Relaxed structures: I41/amd Sn(100) on Pm-3m Sr3SnO(110)

8 cells of Sn(100) on 4 of Sr3SnO(110), with [001] along [1-12]; the film is strained by +4.9% and −4.5% in the plane and +0.2% along its normal. The learned potential PET-MAD placed the film on the substrate, for up to three pairs of terminations. DFT then relaxed up to 6 Å on each side of the interface, with the rest of the substrate held and the rest of the film rigid, and the same atoms of each slab alone.

The interface (O16Sn80Sr48), relaxed in r2SCAN+rVV10:
144
Lattice="10.2621 7.2564 0 -10.2621 7.2564 0 0 0 38.4" pbc="T T F"
Sr -2.568 2.227 6.818
Sr 2.563 2.227 6.818
Sr -2.568 9.483 6.818
Sr 2.563 9.483 6.818
Sr -5.133 7.122 8.159
Sr -0.002 7.122 8.159
Sr 5.129 7.122 8.159
O -7.7 7.488 8.236
O -2.569 7.488 8.236
O 2.562 7.488 8.236
O 7.694 7.488 8.236
Sr -0.002 14.379 8.159
Sn -0.001 3.518 8.355
Sn -5.132 10.774 8.355
Sn -0.001 10.774 8.355
Sn 5.13 10.774 8.355
Sr -2.565 5.327 9.835
Sr 2.566 5.327 9.835
Sr -2.565 12.584 9.835
Sr 2.566 12.584 9.835
Sr -7.697 8.934 10.232
Sr -2.566 8.934 10.232
Sr 2.565 8.934 10.232
Sr 7.696 8.934 10.232
O -2.568 3.62 11.886
O 2.563 3.621 11.886
Sr -5.132 3.67 11.89
Sr -0.001 3.67 11.89
Sr 5.13 3.67 11.89
Sn -5.132 7.2 11.871
Sn -0.001 7.2 11.871
Sn 5.13 7.2 11.871
O -2.568 10.877 11.886
Sr -0.001 10.926 11.89
O 2.563 10.877 11.886
Sn -0.001 14.456 11.871
Sr -2.566 1.814 13.686
Sr 2.566 1.814 13.686
Sr -7.697 5.442 13.686
Sr -2.566 5.442 13.686
Sr 2.566 5.442 13.686
Sr 7.697 5.442 13.686
Sr -2.566 9.071 13.686
Sr 2.566 9.071 13.686
Sr -0.003 7.265 15.443
Sr 0.002 0.039 15.458
Sn -0.009 3.569 15.478
O -7.696 7.246 15.457
O -2.543 7.242 15.466
O 2.543 7.242 15.467
O 7.688 7.247 15.468
Sr -5.108 7.288 15.47
Sr 5.1 7.274 15.482
Sn -5.123 10.836 15.482
Sn 0.003 10.821 15.478
Sn 5.118 10.831 15.495
Sr -2.554 5.273 17.202
Sr 2.526 5.264 17.196
Sr -2.512 12.526 17.162
Sr 2.522 12.541 17.196
Sr -7.679 8.941 17.465
Sr 7.66 8.944 17.466
Sr -2.461 8.972 17.538
Sr 2.449 8.975 17.525
O 2.567 3.621 18.943
Sn -5.059 7.047 18.872
Sn 5.011 7.027 18.905
Sn 0.008 14.3 18.899
O -2.581 3.638 18.96
Sn 0.006 6.908 18.956
O -2.554 11.018 18.986
O 2.553 11.012 19.011
Sr -5.084 10.67 19.137
Sr -0.041 3.287 19.24
Sr 5.057 10.621 19.163
Sr 0.016 10.782 19.504
Sr 7.592 5.721 20.675
Sr 2.574 5.146 20.806
Sr -2.669 5.264 20.802
Sr -7.558 5.745 20.769
Sn -4.357 8.192 21.476
Sn 0.053 8.019 21.586
Sn 4.599 7.994 21.594
Sn 0.072 0.613 21.745
Sn -2.424 2.026 22.648
Sn -7.359 9.063 22.632
Sn -1.981 9.998 22.582
Sn 4.953 10.84 22.561
Sn -4.885 11.017 22.628
Sn 0.06 3.774 22.724
Sn 1.95 10.221 22.783
Sn -0.11 12.435 22.976
Sn 2.261 7.014 23.435
Sn -5.609 6.587 23.519
Sn -1.347 6.287 23.595
Sn 6.313 6.623 23.591
Sn -1.678 9.321 25.438
Sn -0.377 3.076 25.535
Sn 5.068 10.533 25.45
Sn -6.866 9.221 25.612
Sn -4.239 11.038 25.603
Sn 0.848 11.128 25.618
Sn 2.262 4.752 25.715
Sn 7.357 8.626 25.663
Sn -1.666 13.012 25.652
Sn -9.466 7.586 25.75
Sn -4.122 7.659 25.789
Sn 2.604 8.72 25.769
Sn -2.766 4.958 25.929
Sn -7.047 5.664 25.947
Sn 4.663 6.512 25.958
Sn 0.103 6.883 25.995
Sn -2.26 1.656 28.735
Sn 0.305 3.47 28.735
Sn -3.586 4.418 28.734
Sn 2.871 5.284 28.735
Sn -6.109 6.192 28.735
Sn -1.02 6.232 28.734
Sn -9.999 7.139 28.734
Sn 5.436 7.098 28.735
Sn -3.543 8.006 28.735
Sn 1.545 8.046 28.734
Sn -7.434 8.953 28.734
Sn -0.978 9.82 28.735
Sn 4.111 9.86 28.734
Sn -4.868 10.767 28.734
Sn 1.588 11.634 28.735
Sn -2.303 12.581 28.734
Sn -0.394 3.074 31.621
Sn -2.902 4.833 31.62
Sn 2.172 4.888 31.621
Sn -6.808 5.795 31.621
Sn -0.336 6.648 31.62
Sn 4.737 6.702 31.621
Sn -9.316 7.555 31.62
Sn -4.242 7.609 31.621
Sn 2.229 8.462 31.62
Sn 7.303 8.516 31.621
Sn -6.75 9.369 31.62
Sn -1.677 9.423 31.621
Sn 4.795 10.276 31.62
Sn -4.185 11.183 31.62
Sn 0.889 11.237 31.621
Sn -1.619 12.997 31.62

The strained slab of I41/amd Sn(100) alone (Sn64), relaxed in r2SCAN+rVV10:
64
Lattice="10.2621 7.2564 0 -10.2621 7.2564 0 0 0 21.6" pbc="T T F"
Sn -1.957 1.949 6.45
Sn 5.74 7.391 6.45
Sn -7.689 8.774 6.447
Sn -5.124 10.588 6.45
Sn 0.009 14.216 6.449
Sn 0.609 3.764 6.451
Sn -3.86 4.223 6.456
Sn 3.175 5.577 6.45
Sn -1.294 6.037 6.457
Sn -5.787 6.498 6.455
Sn 1.272 7.851 6.457
Sn -3.222 8.312 6.451
Sn 3.837 9.665 6.455
Sn -0.656 10.125 6.452
Sn 1.91 11.94 6.455
Sn -2.558 12.401 6.451
Sn -0.487 2.999 9.235
Sn 2.079 4.812 9.235
Sn -2.748 5.001 9.236
Sn -6.901 5.722 9.236
Sn 4.644 6.626 9.235
Sn -0.183 6.815 9.237
Sn -4.334 7.537 9.233
Sn -9.171 7.718 9.234
Sn 7.21 8.44 9.234
Sn 2.383 8.628 9.235
Sn -1.769 9.35 9.233
Sn -6.605 9.532 9.235
Sn 4.947 10.443 9.236
Sn 0.797 11.164 9.235
Sn -4.039 11.346 9.237
Sn -1.473 13.16 9.238
Sn -2.241 1.708 12.213
Sn 0.324 3.522 12.213
Sn -3.566 4.47 12.212
Sn 2.89 5.336 12.213
Sn -6.089 6.243 12.213
Sn -1.001 6.284 12.212
Sn -9.98 7.191 12.212
Sn 5.455 7.15 12.213
Sn -3.524 8.057 12.213
Sn 1.565 8.098 12.212
Sn -7.415 9.005 12.212
Sn -0.958 9.871 12.213
Sn 4.13 9.912 12.212
Sn -4.849 10.819 12.212
Sn 1.607 11.685 12.213
Sn -2.283 12.633 12.212
Sn -0.374 3.126 15.099
Sn -2.882 4.885 15.097
Sn 2.191 4.94 15.099
Sn -6.788 5.847 15.099
Sn -0.317 6.699 15.097
Sn 4.757 6.754 15.099
Sn -9.296 7.606 15.097
Sn -4.223 7.661 15.099
Sn 2.249 8.513 15.097
Sn 7.322 8.568 15.099
Sn -6.731 9.42 15.097
Sn -1.657 9.475 15.099
Sn 4.814 10.327 15.097
Sn -4.165 11.235 15.097
Sn 0.908 11.289 15.099
Sn -1.6 13.049 15.097
